Relaxed structures from a DFT study of CHOH adsorbed on Al/Co-terminated CoAl(110)

They can include metastable forms and reference structures, such as a clean host or a free molecule. Learned potentials proposed many of the starting structures, and made any amorphous part.

A slab (Al32CCo32H2O), relaxed in rev-vdW-DF2 with the first 32 atoms held:
68
Lattice="9.8332 0 0 -3.2777 9.2708 0 0 0 22.5" pbc="T T F"
Al 0 0 6
Co 2.458 0 6
Al 4.917 0 6
Co 7.375 0 6
Co -0.819 2.318 6
Al 1.639 2.318 6
Co 4.097 2.318 6
Al 6.555 2.318 6
Al -1.639 4.635 6
Co 0.819 4.635 6
Al 3.278 4.635 6
Co 5.736 4.635 6
Co -2.458 6.953 6
Al 0 6.953 6
Co 2.458 6.953 6
Al 4.917 6.953 6
Co 0.819 1.159 8.007
Al 3.278 1.159 8.007
Co 5.736 1.159 8.007
Al 8.194 1.159 8.007
Al 0 3.477 8.007
Co 2.458 3.477 8.007
Al 4.917 3.477 8.007
Co 7.375 3.477 8.007
Co -0.819 5.794 8.007
Al 1.639 5.794 8.007
Co 4.097 5.794 8.007
Al 6.555 5.794 8.007
Al -1.639 8.112 8.007
Co 0.819 8.112 8.007
Al 3.278 8.112 8.007
Co 5.736 8.112 8.007
Al 0 0.005 9.99
Al 4.914 -0.001 10.019
Al 1.628 2.325 10.018
Co 4.105 2.317 9.992
Al 6.554 2.311 10.03
Co 9.004 2.32 10.001
Al -1.639 4.637 10.02
Co 0.814 4.643 10
Al 3.274 4.633 9.991
Co 5.741 4.624 9.999
Al 4.929 6.944 10.025
Co -2.446 6.953 9.998
Al 0.006 6.957 10.028
Co 2.466 6.968 10.025
Co -0.819 9.265 9.99
Co 4.087 9.259 10.024
Co 0.774 1.137 11.931
Co 2.466 3.523 11.932
Co 7.371 3.479 11.949
Co 4.084 5.723 11.916
Co 5.802 8.148 11.912
Co 5.644 1.067 12.037
Co -0.82 5.803 11.95
Co 0.873 8.222 12.047
Al 3.184 1.223 12.062
Al 8.151 1.164 12.144
Al 0.009 3.471 12.134
Al 1.622 5.824 12.128
Al 6.539 5.807 12.124
Al 4.925 3.432 12.161
Al 3.409 8.026 12.248
Al -1.593 8.121 12.163
C 1.785 9.186 13.465
O 2.97 8.398 14.105
H 4.521 0.289 14.347
H 2.609 7.651 14.629

A slab (Al32CCo32H2O), relaxed in rev-vdW-DF2 with the first 32 atoms held:
68
Lattice="9.8332 0 0 -3.2777 9.2708 0 0 0 22.5" pbc="T T F"
Al 0 0 6
Co 2.458 0 6
Al 4.917 0 6
Co 7.375 0 6
Co -0.819 2.318 6
Al 1.639 2.318 6
Co 4.097 2.318 6
Al 6.555 2.318 6
Al -1.639 4.635 6
Co 0.819 4.635 6
Al 3.278 4.635 6
Co 5.736 4.635 6
Co -2.458 6.953 6
Al 0 6.953 6
Co 2.458 6.953 6
Al 4.917 6.953 6
Co 0.819 1.159 8.007
Al 3.278 1.159 8.007
Co 5.736 1.159 8.007
Al 8.194 1.159 8.007
Al 0 3.477 8.007
Co 2.458 3.477 8.007
Al 4.917 3.477 8.007
Co 7.375 3.477 8.007
Co -0.819 5.794 8.007
Al 1.639 5.794 8.007
Co 4.097 5.794 8.007
Al 6.555 5.794 8.007
Al -1.639 8.112 8.007
Co 0.819 8.112 8.007
Al 3.278 8.112 8.007
Co 5.736 8.112 8.007
Co 7.356 0.005 10.01
Al 9.824 0.006 10.006
Al 1.627 2.326 10.014
Co 4.108 2.302 10.009
Al 6.559 2.323 10.027
Co 9.002 2.324 10.006
Al -1.634 4.642 10.034
Co 0.818 4.649 10.004
Al 3.287 4.629 10.006
Co 5.746 4.626 10.006
Al 4.928 6.945 10.014
Co -2.445 6.956 10.004
Al -0.002 6.95 9.996
Co 2.447 6.958 10.015
Co -0.811 9.261 10.015
Al 1.633 9.262 9.991
Co 0.78 1.166 11.933
Co 2.461 3.497 11.93
Co 4.118 5.758 11.934
Co 5.754 8.121 11.93
Co 5.646 1.032 12.024
Co 7.376 3.477 11.966
Co -0.765 5.871 11.977
Al 8.163 1.145 12.146
Al 3.178 1.22 12.116
Al 4.914 3.442 12.146
Al 0.006 3.494 12.14
Al 1.694 5.781 12.124
Al 6.57 5.805 12.14
Al 3.368 8.037 12.116
Al -1.67 8.159 12.123
Co 0.865 8.174 12.069
H 0.033 7.003 12.971
C 4.919 0.002 13.319
O 1.608 9.224 14.651
H 5.409 0.694 15.024

A slab (Al32CCo32H2O), relaxed in rev-vdW-DF2 with the first 32 atoms held:
68
Lattice="9.8332 0 0 -3.2777 9.2708 0 0 0 22.5" pbc="T T F"
Al 0 0 6
Co 2.458 0 6
Al 4.917 0 6
Co 7.375 0 6
Co -0.819 2.318 6
Al 1.639 2.318 6
Co 4.097 2.318 6
Al 6.555 2.318 6
Al -1.639 4.635 6
Co 0.819 4.635 6
Al 3.278 4.635 6
Co 5.736 4.635 6
Co -2.458 6.953 6
Al 0 6.953 6
Co 2.458 6.953 6
Al 4.917 6.953 6
Co 0.819 1.159 8.007
Al 3.278 1.159 8.007
Co 5.736 1.159 8.007
Al 8.194 1.159 8.007
Al 0 3.477 8.007
Co 2.458 3.477 8.007
Al 4.917 3.477 8.007
Co 7.375 3.477 8.007
Co -0.819 5.794 8.007
Al 1.639 5.794 8.007
Co 4.097 5.794 8.007
Al 6.555 5.794 8.007
Al -1.639 8.112 8.007
Co 0.819 8.112 8.007
Al 3.278 8.112 8.007
Co 5.736 8.112 8.007
Co 2.472 0.003 10.004
Co 7.363 0.005 10.015
Al 1.63 2.324 10.006
Co 4.106 2.308 10.015
Al 6.55 2.309 9.991
Co 8.995 2.323 10.009
Al -1.635 4.64 10.027
Co 0.808 4.642 10.006
Al 3.267 4.644 10.014
Co 5.747 4.619 10.009
Co -2.449 6.944 10.006
Al 4.926 6.946 10.005
Al 0.005 6.96 10.034
Co 2.457 6.967 10.004
Al -3.266 9.263 10.014
Al 1.637 9.269 9.996
Co 0.837 1.168 11.93
Co 2.418 3.485 11.933
Co 4.1 5.814 11.93
Co 5.756 8.076 11.933
Co 7.285 3.349 12.022
Co -0.818 5.795 11.966
Co 0.873 8.191 11.977
Al 8.285 1.084 12.115
Al 3.247 1.208 12.122
Co 5.779 1.222 12.072
Al -0.032 3.463 12.146
Al 4.817 3.537 12.116
Al 1.645 5.812 12.14
Al 6.553 5.759 12.146
Al -1.625 8.123 12.14
Al 3.333 8.098 12.121
H 4.987 0.024 12.97
C 6.558 2.321 13.32
O 6.53 2.279 14.652
H 7.075 3.008 15.018

A slab (Al32CCo32H2O), relaxed in rev-vdW-DF2 with the first 32 atoms held:
68
Lattice="9.8332 0 0 -3.2777 9.2708 0 0 0 22.5" pbc="T T F"
Al 0 0 6
Co 2.458 0 6
Al 4.917 0 6
Co 7.375 0 6
Co -0.819 2.318 6
Al 1.639 2.318 6
Co 4.097 2.318 6
Al 6.555 2.318 6
Al -1.639 4.635 6
Co 0.819 4.635 6
Al 3.278 4.635 6
Co 5.736 4.635 6
Co -2.458 6.953 6
Al 0 6.953 6
Co 2.458 6.953 6
Al 4.917 6.953 6
Co 0.819 1.159 8.007
Al 3.278 1.159 8.007
Co 5.736 1.159 8.007
Al 8.194 1.159 8.007
Al 0 3.477 8.007
Co 2.458 3.477 8.007
Al 4.917 3.477 8.007
Co 7.375 3.477 8.007
Co -0.819 5.794 8.007
Al 1.639 5.794 8.007
Co 4.097 5.794 8.007
Al 6.555 5.794 8.007
Al -1.639 8.112 8.007
Co 0.819 8.112 8.007
Al 3.278 8.112 8.007
Co 5.736 8.112 8.007
Al 0 0 10.014
Al 4.92 0.005 10.04
Co 7.373 0.002 9.997
Co -0.818 2.318 9.995
Al 1.64 2.317 10.016
Co 4.1 2.317 9.997
Al 6.56 2.324 10.015
Co 0.819 4.633 9.993
Al 3.278 4.635 10.014
Co 5.736 4.637 9.995
Al 8.19 4.63 10.008
Al -0.004 6.948 10.044
Co 2.437 6.968 10.009
Al 4.916 6.954 10.016
Co 7.373 6.952 9.994
Co -0.798 9.256 10.009
Co 0.819 1.158 11.928
Co 5.758 1.19 11.937
Co 2.463 3.475 11.942
Co 7.382 3.485 11.945
Co -0.848 5.753 11.937
Co 4.096 5.794 11.928
Co 5.734 8.116 11.942
Al 3.27 1.169 12.11
Al 8.204 1.166 12.146
Al 4.921 3.488 12.146
Al 1.641 5.778 12.097
Al -1.654 8.108 12.099
Co 0.822 8.116 12.118
Al 3.29 8.107 12.111
Al 0.005 3.469 12.156
Al 6.548 5.797 12.156
C 0.821 8.108 13.93
H -0.248 6.57 14.226
H 1.337 8.851 14.563
O 0.232 7.256 14.767

A slab (Al32CCo32H2O), relaxed in rev-vdW-DF2 with the first 32 atoms held:
68
Lattice="9.8332 0 0 -3.2777 9.2708 0 0 0 22.5" pbc="T T F"
Al 0 0 6
Co 2.458 0 6
Al 4.917 0 6
Co 7.375 0 6
Co -0.819 2.318 6
Al 1.639 2.318 6
Co 4.097 2.318 6
Al 6.555 2.318 6
Al -1.639 4.635 6
Co 0.819 4.635 6
Al 3.278 4.635 6
Co 5.736 4.635 6
Co -2.458 6.953 6
Al 0 6.953 6
Co 2.458 6.953 6
Al 4.917 6.953 6
Co 0.819 1.159 8.007
Al 3.278 1.159 8.007
Co 5.736 1.159 8.007
Al 8.194 1.159 8.007
Al 0 3.477 8.007
Co 2.458 3.477 8.007
Al 4.917 3.477 8.007
Co 7.375 3.477 8.007
Co -0.819 5.794 8.007
Al 1.639 5.794 8.007
Co 4.097 5.794 8.007
Al 6.555 5.794 8.007
Al -1.639 8.112 8.007
Co 0.819 8.112 8.007
Al 3.278 8.112 8.007
Co 5.736 8.112 8.007
Al 0.003 0.001 10.031
Al 4.906 0.01 10.014
Co -0.813 2.306 10
Al 1.643 2.316 10.02
Co 4.095 2.327 9.997
Al 6.557 2.315 10
Al -1.623 4.622 10.014
Co 0.831 4.63 9.99
Co 5.721 4.646 10.017
Co 2.468 6.949 10.013
Al -0.004 6.951 9.999
Al 4.909 6.955 10.019
Co 7.364 6.957 10
Co -0.826 9.268 10.001
Co 4.111 9.268 9.992
Al 3.285 4.641 10.052
Co 5.748 1.195 11.928
Co 7.383 3.414 11.931
Co -0.786 5.804 11.929
Co 0.798 8.084 11.929
Co 0.835 1.159 11.954
Co 2.459 3.461 11.959
Al 6.67 5.704 12.047
Co 5.67 8.036 12.044
Al 3.298 1.141 12.137
Al -0.005 3.475 12.137
Al 4.921 3.463 12.142
Al 1.638 5.779 12.085
Co 4.214 5.832 12.099
Al -1.658 8.098 12.139
Al 3.203 8.198 12.06
Al 8.206 1.118 12.157
C 5.36 6.9 13.486
O 4.043 6.712 14.055
H 6.084 6.503 14.229
H 4.051 6.033 14.765
